Relaxed structures from a DFT study of these cases:
- the reaction Hf(hfac)4* + 4 H* (on O) → Hf vacancy holding 4 H + Hf(hfac)4(g) at a top Hf atom (originally bonded to 6 O) on bare monoclinic HfO2(-111)
- a top Hf atom (originally bonded to 6 O) carrying 4 hfac (the surface has 4 H on its O atoms) on bare monoclinic HfO2(-111)
- a top Hf atom (originally bonded to 6 O) carrying 3 hfac (the surface has 3 H on its O atoms) on bare monoclinic HfO2(-111)
- the etch reaction HfO2(s) + 4 Hhfac(g) → Hf(hfac)4(g) + 2 H2O(g) of bulk HfO2 (P21/c)
- the reaction Hf* + 4 Hhfac(g) → Hf vacancy holding 4 H + Hf(hfac)4(g) at a top Hf atom (originally bonded to 6 O) on bare monoclinic HfO2(-111)
- the reaction Hf(hfac)3* + Hhfac(g) → Hf(hfac)4* + H* (on O) at a top Hf atom (originally bonded to 6 O) on bare monoclinic HfO2(-111)

They can include metastable forms and reference structures, such as a clean host or a free molecule. Learned potentials proposed many of the starting structures, and made any amorphous part.

A slab (C20F24H8Hf36O80), relaxed in r2SCAN+rVV10 with the first 36 atoms held:
168
Lattice="11.8704 0 0 -4.9449 11.0328 0 0 0 27.5" pbc="T T F"
O 7.925 3.174 6
O 2.319 6.852 6
O -3.286 10.529 6
O 10.59 0.415 6.448
O 4.985 4.093 6.448
O -0.62 7.771 6.448
O 4.385 0.5 6.553
O -1.22 4.177 6.553
O 5.045 7.855 6.553
O 8.164 0.628 6.949
Hf 9.442 2.306 6.904
O 2.559 4.306 6.949
Hf 3.837 5.984 6.904
O -3.046 7.983 6.949
Hf -1.768 9.662 6.904
O 1.771 1.988 7.136
O 8.036 5.665 7.136
O 2.431 9.343 7.136
Hf 3.791 2.556 7.16
Hf -1.815 6.234 7.16
Hf 4.451 9.911 7.16
Hf 6.25 0.095 7.445
Hf 0.579 0.316 7.425
Hf 0.645 3.773 7.445
Hf 6.844 3.994 7.425
Hf 6.91 7.45 7.445
Hf 1.239 7.671 7.425
O 5.826 2.099 7.943
O 0.221 5.776 7.943
O 6.486 9.454 7.943
O -0.571 2.208 8.154
O 5.695 5.886 8.154
O 0.089 9.564 8.154
O 8.513 3.061 8.492
O 2.908 6.738 8.492
O -2.697 10.416 8.492
O 3.73 2.898 9.125
O -1.867 6.562 9.145
O 4.395 10.246 9.125
O 6.638 0.175 9.491
O 1.024 3.864 9.497
O 7.303 7.531 9.507
O 0.231 0.262 9.717
O 6.49 3.949 9.741
O 0.888 7.61 9.744
Hf 5.498 2.027 10.044
Hf 6.15 9.37 10.01
Hf -0.137 5.696 10.066
O 4.207 0.441 10.176
Hf -0.284 2.236 10.248
O -1.389 4.089 10.241
O 4.88 7.778 10.231
Hf 5.966 5.926 10.298
Hf 0.381 9.593 10.255
Hf 8.525 3.502 10.518
Hf 2.926 7.201 10.496
Hf -2.666 10.905 10.481
O 9.651 1.673 10.574
O 4.02 5.359 10.556
O -1.56 9.029 10.582
Hf 2.765 3.758 10.736
Hf 8.358 0.106 10.752
Hf -2.807 7.429 10.768
O 1.738 1.852 11.039
O 8.027 5.515 11.04
O 2.453 9.189 11.035
O 7.218 1.914 11.282
O 1.608 5.584 11.309
O -3.982 9.281 11.271
O 4.508 2.92 11.624
O 5.195 10.249 11.591
O -1.093 6.518 11.705
O 0.443 10.139 12.213
O -0.244 2.618 12.314
O 5.981 6.28 12.355
O 8.7 3.59 12.639
O 3.267 7.236 12.644
O -2.422 10.969 12.589
H -1.061 2.918 12.739
O 8.071 0.042 12.84
O 2.391 3.661 12.831
O -3.205 7.332 12.848
Hf 7.695 5.379 13.183
Hf 1.452 1.744 13.33
Hf 2.082 9.171 13.269
Hf -3.601 9.353 13.298
Hf 2.045 5.657 13.359
O 0.891 7.483 13.374
Hf 7.632 2.037 13.488
Hf 5.188 10.471 13.542
O 5.692 1.467 13.634
Hf 4.472 3.203 13.608
Hf -1.059 7.045 13.722
O 6.353 8.711 13.728
O 0.253 0.072 13.755
O 6.478 3.814 13.78
Hf -0.501 10.869 13.799
Hf 4.944 7.169 13.943
O -1.653 8.997 13.935
O 9.662 1.391 14.122
O 3.933 5.21 14.09
O 3.303 1.642 14.293
O 3.922 9.058 14.264
O -2.441 5.581 14.397
O 0.38 5.32 14.524
H 10.238 1.926 14.687
O 0.996 9.95 14.7
O 0.721 2.645 14.929
O 6.652 6.277 14.885
H -2.177 4.955 15.078
H 6.487 5.644 15.591
O 7.648 1.854 15.708
O 3.948 7.003 15.921
O -1.003 7.511 15.916
F -3.443 9.49 15.97
F 4.988 3.085 16.113
Hf 0.4 4.094 16.147
F -1.414 10.161 16.417
O 10.621 2.579 16.495
O 2.496 3.806 16.508
F 5.752 8.87 16.584
C 7.965 1.097 16.653
C -1.903 7.814 16.714
O -1.427 5.032 16.82
C -2.354 9.295 16.797
F 5.623 0.63 16.868
O 1.255 6.08 17.016
C 3.961 7.427 17.102
C 9.207 0.823 17.242
C 10.4 1.54 17.157
C 4.706 3.652 17.309
F 5.231 4.885 17.282
F 2.061 10.045 17.314
C 6.817 0.337 17.369
F 7.909 3.943 17.502
C -2.307 5.588 17.526
C -2.604 6.937 17.548
F 0.876 1.383 17.558
C 3.197 3.712 17.552
C 5.27 8.084 17.558
F 6.213 7.161 17.821
C 1.689 6.814 17.921
H 9.2 0.026 17.974
C -0.32 1.016 18.05
F -2.746 9.631 18.019
C 2.959 7.382 18.058
F 6.617 10.722 18.132
F 5.342 2.962 18.248
H 8.507 7.307 18.214
O 0.474 3.851 18.353
C 8.698 4.632 18.358
F 6.8 0.672 18.678
F 0.038 8.349 18.657
F 5.122 8.812 18.67
C 2.773 3.695 18.869
F 9.436 3.75 19.03
C 0.703 7.241 19.047
H 3.153 7.905 18.979
C 1.411 3.767 19.173
F 7.901 5.263 19.225
F -0.429 1.485 19.303
F -0.204 6.296 19.314
H 3.495 3.602 19.666
F 1.321 7.538 20.196
C 1.04 3.744 20.669
F -0.267 3.823 20.865
F 1.497 2.62 21.245
F 1.628 4.784 21.292

A slab (C20F24H8Hf36O80), relaxed in r2SCAN+rVV10 with the first 36 atoms held:
168
Lattice="11.8704 0 0 -4.9449 11.0328 0 0 0 27.5" pbc="T T F"
O 7.925 3.174 6
O 2.319 6.852 6
O -3.286 10.529 6
O 10.59 0.415 6.448
O 4.985 4.093 6.448
O -0.62 7.771 6.448
O 4.385 0.5 6.553
O -1.22 4.177 6.553
O 5.045 7.855 6.553
O 8.164 0.628 6.949
Hf 9.442 2.306 6.904
O 2.559 4.306 6.949
Hf 3.837 5.984 6.904
O -3.046 7.983 6.949
Hf -1.768 9.662 6.904
O 1.771 1.988 7.136
O 8.036 5.665 7.136
O 2.431 9.343 7.136
Hf 3.791 2.556 7.16
Hf -1.815 6.234 7.16
Hf 4.451 9.911 7.16
Hf 6.25 0.095 7.445
Hf 0.579 0.316 7.425
Hf 0.645 3.773 7.445
Hf 6.844 3.994 7.425
Hf 6.91 7.45 7.445
Hf 1.239 7.671 7.425
O 5.826 2.099 7.943
O 0.221 5.776 7.943
O 6.486 9.454 7.943
O -0.571 2.208 8.154
O 5.695 5.886 8.154
O 0.089 9.564 8.154
O 8.513 3.061 8.492
O 2.908 6.738 8.492
O -2.697 10.416 8.492
O 3.752 2.913 9.118
O 4.387 10.226 9.133
O -1.869 6.562 9.151
O 6.642 0.161 9.493
O 1.019 3.882 9.508
O 7.303 7.541 9.507
O 0.224 0.252 9.743
O 6.494 3.952 9.748
O 0.892 7.614 9.734
Hf 5.497 2.029 10.042
Hf 6.151 9.377 10.014
Hf -0.136 5.695 10.062
O 4.22 0.431 10.19
O 4.883 7.776 10.241
Hf -0.28 2.245 10.336
O -1.386 4.098 10.265
Hf 5.97 5.93 10.3
Hf 0.369 9.59 10.253
O 9.623 1.662 10.53
Hf 8.536 3.504 10.511
Hf 2.935 7.178 10.473
Hf -2.675 10.904 10.465
O 4.026 5.361 10.559
O -1.565 9.027 10.577
Hf 8.365 0.111 10.748
Hf 2.763 3.749 10.726
Hf -2.81 7.428 10.778
O 1.833 1.847 10.958
O 8.017 5.538 11.035
O 2.45 9.164 11.043
O 7.216 1.898 11.274
O 1.611 5.608 11.309
O -3.99 9.266 11.291
O 4.513 2.916 11.623
O 5.182 10.238 11.619
O -1.078 6.539 11.715
O 0.442 10.085 12.242
O -0.265 2.418 12.314
O 5.959 6.275 12.381
O 8.653 3.615 12.604
O -2.44 10.959 12.582
O 3.256 7.262 12.654
O 2.38 3.668 12.809
O -3.199 7.326 12.881
O 3.061 11.016 12.854
Hf 7.676 5.359 13.171
Hf 2.151 9.1 13.164
Hf 1.353 1.759 13.293
Hf -3.624 9.343 13.314
Hf 7.621 2.035 13.432
H 10.382 2.056 13.417
Hf 2.032 5.646 13.355
O 0.888 7.505 13.439
O 5.677 1.401 13.626
Hf 4.457 3.192 13.607
Hf 5.167 10.498 13.564
O 6.443 3.783 13.728
Hf -1.073 7.017 13.722
Hf -0.614 10.906 13.718
O 0.247 0.043 13.812
O 6.336 8.715 13.776
O 9.695 1.49 13.871
Hf 4.953 7.157 13.986
O -1.658 9.005 13.966
O 3.903 5.222 14.101
O 3.3 1.626 14.256
O 3.902 9.052 14.292
O -2.413 5.488 14.36
H -2.018 4.624 14.517
O 0.35 5.323 14.495
O 0.962 9.907 14.781
O 0.817 2.681 14.935
O 6.664 6.23 14.863
H 0.703 9.247 15.437
O 7.663 1.803 15.606
H 7.09 6.45 15.695
O -0.941 7.567 15.941
O 3.991 7.041 15.989
F -3.394 9.57 16.002
F 5.005 3.033 16.089
Hf 0.427 4.102 16.141
O 10.646 2.649 16.425
C 8.043 1.05 16.531
O 2.543 3.851 16.502
F -1.351 10.163 16.477
C -1.913 7.83 16.682
O -1.35 5.097 16.843
F 6.089 8.392 16.76
C -2.323 9.312 16.826
F 5.715 0.609 16.913
C 9.318 0.764 17.017
C 10.485 1.536 16.953
O 1.284 6.088 16.994
F 5.273 4.871 17.195
C 3.996 7.374 17.195
C 4.752 3.648 17.273
F 2.16 10.027 17.336
C 6.937 0.333 17.35
F 0.979 1.375 17.37
F 7.944 3.885 17.414
C -2.32 5.584 17.443
C -2.697 6.928 17.399
C 3.245 3.703 17.535
F 6.724 10.647 17.697
H 4.413 10.976 17.721
C -0.22 0.943 17.783
C 5.306 7.949 17.756
C 1.703 6.765 17.95
H 8.367 7.281 18.022
C 2.976 7.307 18.135
F -2.703 9.617 18.06
F 5.404 2.979 18.22
O 0.517 3.782 18.331
C 8.708 4.596 18.269
F 6.011 7.023 18.43
F 7.006 0.715 18.639
F 5.082 8.955 18.612
F 0.054 8.289 18.687
C 2.816 3.616 18.851
F 9.475 3.743 18.943
F -0.355 1.257 19.084
C 1.453 3.663 19.149
F 7.893 5.205 19.138
C 0.691 7.156 19.063
H 3.171 7.775 19.086
F -0.239 6.221 19.27
H 3.535 3.485 19.645
F 1.278 7.407 20.239
C 1.066 3.558 20.636
F -0.246 3.594 20.814
F 1.541 2.42 21.167
F 1.616 4.582 21.317

A slab (C20F24H8Hf36O80), relaxed in r2SCAN+rVV10 with the first 36 atoms held:
168
Lattice="11.8704 0 0 -4.9449 11.0328 0 0 0 27.5" pbc="T T F"
O 7.925 3.174 6
O 2.319 6.852 6
O -3.286 10.529 6
O 10.59 0.415 6.448
O 4.985 4.093 6.448
O -0.62 7.771 6.448
O 4.385 0.5 6.553
O -1.22 4.177 6.553
O 5.045 7.855 6.553
O 8.164 0.628 6.949
Hf 9.442 2.306 6.904
O 2.559 4.306 6.949
Hf 3.837 5.984 6.904
O -3.046 7.983 6.949
Hf -1.768 9.662 6.904
O 1.771 1.988 7.136
O 8.036 5.665 7.136
O 2.431 9.343 7.136
Hf 3.791 2.556 7.16
Hf -1.815 6.234 7.16
Hf 4.451 9.911 7.16
Hf 6.25 0.095 7.445
Hf 0.579 0.316 7.425
Hf 0.645 3.773 7.445
Hf 6.844 3.994 7.425
Hf 6.91 7.45 7.445
Hf 1.239 7.671 7.425
O 5.826 2.099 7.943
O 0.221 5.776 7.943
O 6.486 9.454 7.943
O -0.571 2.208 8.154
O 5.695 5.886 8.154
O 0.089 9.564 8.154
O 8.513 3.061 8.492
O 2.908 6.738 8.492
O -2.697 10.416 8.492
O 3.728 2.899 9.127
O -1.865 6.559 9.138
O 4.389 10.242 9.128
O 6.638 0.169 9.492
O 1.027 3.861 9.499
O 7.3 7.53 9.51
O 0.233 0.275 9.706
O 0.892 7.613 9.741
O 6.492 3.952 9.753
Hf 5.503 2.029 10.045
Hf 6.142 9.375 10.009
Hf -0.141 5.703 10.072
O 4.215 0.443 10.189
Hf -0.3 2.243 10.247
O -1.386 4.088 10.246
O 4.882 7.78 10.237
Hf 5.989 5.929 10.328
Hf 0.382 9.591 10.259
Hf 8.52 3.506 10.53
Hf 2.931 7.202 10.496
Hf -2.663 10.896 10.453
O 9.648 1.668 10.57
O 4.03 5.362 10.566
O -1.567 9.04 10.561
Hf 2.775 3.776 10.731
Hf 8.353 0.103 10.764
Hf -2.811 7.436 10.754
O 1.739 1.852 11.04
O 2.444 9.184 11.049
O 8.059 5.511 11.056
O 7.207 1.901 11.285
O 1.611 5.581 11.312
O -3.988 9.313 11.251
O 4.505 2.922 11.627
O 5.201 10.258 11.601
O -1.09 6.548 11.69
O 0.411 10.077 12.239
O -0.238 2.604 12.336
O 6.015 6.309 12.36
O 8.716 3.536 12.628
O 3.262 7.229 12.639
O -2.422 10.988 12.564
O 8.064 0.032 12.846
H -1.051 2.91 12.768
O 2.384 3.641 12.841
O -3.228 7.389 12.802
Hf 1.517 1.71 13.211
Hf 7.823 5.373 13.258
Hf 2.056 9.118 13.284
Hf -3.627 9.375 13.285
Hf 2.055 5.651 13.368
Hf 7.625 2.031 13.499
O 0.878 7.421 13.474
O 5.68 1.45 13.642
Hf 4.501 3.202 13.61
Hf 5.166 10.475 13.555
Hf -1.183 7.029 13.731
O 0.259 0.117 13.771
O 6.498 3.8 13.786
O 6.351 8.744 13.768
Hf -0.503 10.843 13.828
Hf 4.971 7.148 13.914
O -1.73 9.032 13.989
O 3.95 5.204 14.085
O 9.619 1.366 14.207
O 3.915 9.042 14.244
O 3.286 1.636 14.294
O -2.37 5.573 14.318
O 0.485 5.16 14.57
O 0.993 9.94 14.721
H 10.13 1.938 14.796
O 6.668 6.279 14.883
O 0.695 2.521 15.036
H 0.61 1.725 15.577
H 6.552 5.706 15.647
O 7.609 1.875 15.751
O 3.925 7.022 15.916
O -1.016 7.571 15.947
F -3.505 9.562 16.025
F 4.909 3.162 16.149
Hf 0.293 4.215 16.254
F -1.466 10.23 16.431
O 10.61 2.582 16.591
O 2.396 3.803 16.585
C 7.881 1.169 16.739
C -1.944 7.871 16.714
F 5.556 9.137 16.653
C -2.397 9.354 16.816
F 5.538 0.694 16.863
O -1.447 5.098 16.92
O 1.208 6.095 17.035
C 3.901 7.496 17.073
C 10.307 1.605 17.325
C 4.634 3.718 17.349
F 5.158 4.952 17.339
F 1.968 10.113 17.346
C 6.711 0.402 17.41
C 9.096 0.934 17.411
F 7.835 3.994 17.467
C -2.388 5.653 17.533
C -2.686 6.999 17.517
C 5.196 8.184 17.53
C 3.126 3.777 17.612
F 6.205 7.299 17.583
F 0.764 1.374 17.761
C 1.623 6.884 17.909
C 2.875 7.487 18.011
H 8.393 7.377 18.141
F -2.764 9.679 18.054
H 9.049 0.171 18.177
C -0.458 1.098 18.285
F 5.274 3.017 18.279
C 8.582 4.709 18.335
O 0.429 3.929 18.455
F 6.43 10.817 18.476
F -0.013 8.44 18.647
F 6.64 0.72 18.721
F 5.099 8.738 18.743
C 2.733 3.829 18.94
H 3.05 8.055 18.908
C 0.642 7.326 19.032
F 9.299 3.848 19.062
F 7.745 5.352 19.156
C 1.376 3.886 19.265
F -0.273 6.392 19.305
F -0.541 1.672 19.488
H 3.474 3.786 19.724
F 1.271 7.616 20.177
C 1.022 3.892 20.765
F -0.281 4.006 20.972
F 1.454 2.761 21.349
F 1.643 4.921 21.371

A slab (C20F24H8Hf36O80), relaxed in r2SCAN+rVV10 with the first 36 atoms held:
168
Lattice="11.8704 0 0 -4.9449 11.0328 0 0 0 27.5" pbc="T T F"
O 7.925 3.174 6
O 2.319 6.852 6
O -3.286 10.529 6
O 10.59 0.415 6.448
O 4.985 4.093 6.448
O -0.62 7.771 6.448
O 4.385 0.5 6.553
O -1.22 4.177 6.553
O 5.045 7.855 6.553
O 8.164 0.628 6.949
Hf 9.442 2.306 6.904
O 2.559 4.306 6.949
Hf 3.837 5.984 6.904
O -3.046 7.983 6.949
Hf -1.768 9.662 6.904
O 1.771 1.988 7.136
O 8.036 5.665 7.136
O 2.431 9.343 7.136
Hf 3.791 2.556 7.16
Hf -1.815 6.234 7.16
Hf 4.451 9.911 7.16
Hf 6.25 0.095 7.445
Hf 0.579 0.316 7.425
Hf 0.645 3.773 7.445
Hf 6.844 3.994 7.425
Hf 6.91 7.45 7.445
Hf 1.239 7.671 7.425
O 5.826 2.099 7.943
O 0.221 5.776 7.943
O 6.486 9.454 7.943
O -0.571 2.208 8.154
O 5.695 5.886 8.154
O 0.089 9.564 8.154
O 8.513 3.061 8.492
O 2.908 6.738 8.492
O -2.697 10.416 8.492
O 3.746 2.913 9.125
O -1.862 6.559 9.141
O 4.38 10.228 9.134
O 6.642 0.161 9.494
O 1.025 3.874 9.513
O 7.299 7.54 9.507
O 0.23 0.268 9.726
O 0.896 7.617 9.735
O 6.493 3.953 9.758
Hf 5.503 2.032 10.045
Hf 6.145 9.382 10.009
Hf -0.139 5.698 10.071
O 4.227 0.435 10.197
O 4.886 7.778 10.249
Hf -0.3 2.247 10.326
O -1.385 4.095 10.269
Hf 5.994 5.932 10.33
Hf 0.373 9.591 10.259
Hf -2.668 10.893 10.441
O 9.613 1.662 10.532
Hf 8.524 3.515 10.524
Hf 2.94 7.181 10.474
O 4.034 5.364 10.569
O -1.563 9.037 10.563
Hf 2.771 3.769 10.73
Hf 8.354 0.114 10.76
Hf -2.815 7.432 10.753
O 1.839 1.843 10.983
O 8.05 5.536 11.041
O 2.441 9.166 11.061
O 7.2 1.889 11.294
O 1.616 5.603 11.315
O -3.989 9.305 11.258
O 4.517 2.925 11.638
O 5.181 10.248 11.612
O -1.08 6.551 11.703
O -0.268 2.371 12.313
O 0.42 10.066 12.265
O 6 6.286 12.379
O 8.638 3.587 12.6
O 3.259 7.255 12.647
O -2.421 10.967 12.563
O 2.351 3.649 12.833
O -3.227 7.378 12.804
O 3.07 11.024 12.87
Hf 1.434 1.718 13.159
Hf 2.128 9.07 13.186
H 10.375 2.033 13.333
Hf 7.801 5.375 13.268
Hf -3.64 9.354 13.292
Hf 2.041 5.65 13.371
Hf 7.638 2.038 13.471
O 0.892 7.467 13.499
Hf 4.495 3.192 13.616
Hf 5.157 10.492 13.552
O 5.678 1.393 13.663
Hf -1.179 6.996 13.727
Hf -0.616 10.894 13.748
O 0.257 0.063 13.787
O 6.484 3.777 13.843
O 6.336 8.717 13.753
O 9.743 1.499 13.916
Hf 4.973 7.145 13.941
O -1.727 9.025 14.012
O 3.933 5.197 14.082
O 3.275 1.64 14.259
O 3.898 9.053 14.276
O -2.401 5.596 14.351
O 0.449 5.234 14.553
O 0.938 9.881 14.808
H -0.256 2.061 14.943
O 6.636 6.261 14.925
O 0.592 2.532 14.955
H 0.626 9.187 15.408
H 6.484 5.611 15.618
O 7.705 1.753 15.66
O 3.881 7.006 15.927
O -0.872 7.678 15.989
F 4.88 3.03 16.121
F -3.432 9.658 16.115
Hf 0.278 4.183 16.208
F -1.371 10.296 16.421
O 2.368 3.745 16.519
C 8.012 1.061 16.65
O 10.593 2.644 16.589
F 5.749 8.809 16.58
C -1.869 7.944 16.691
C -2.301 9.424 16.845
F 5.667 0.664 16.91
O -1.404 5.171 16.866
O 1.23 6.04 17.043
C 3.887 7.443 17.099
C 9.254 0.802 17.245
C 10.421 1.557 17.184
F 5.099 4.879 17.222
C 4.599 3.639 17.297
F 7.805 4.06 17.256
C 6.856 0.367 17.413
C -2.394 5.702 17.411
C -2.698 7.051 17.376
F 2.063 10.062 17.401
F 0.905 1.416 17.575
C 3.09 3.688 17.554
C 5.193 8.097 17.569
C 1.633 6.799 17.946
F 6.083 7.159 17.935
H 8.325 7.422 17.927
H 9.255 0.007 17.978
C -0.285 1.013 18.05
C 2.883 7.403 18.061
F -2.584 9.734 18.107
F 6.669 10.716 18.08
C 8.549 4.735 18.16
F 5.257 2.993 18.253
O 0.39 3.876 18.412
F 5.017 8.897 18.63
F 6.862 0.746 18.705
F 0.05 8.381 18.725
C 2.694 3.708 18.88
F 9.246 3.842 18.863
F 7.711 5.356 18.995
H 3.069 7.949 18.97
C 0.647 7.219 19.073
C 1.338 3.778 19.214
F -0.4 1.434 19.321
F -0.314 6.32 19.286
H 3.435 3.629 19.662
F 1.269 7.433 20.239
C 0.985 3.728 20.712
F -0.321 3.802 20.918
F 1.446 2.594 21.265
F 1.577 4.756 21.349
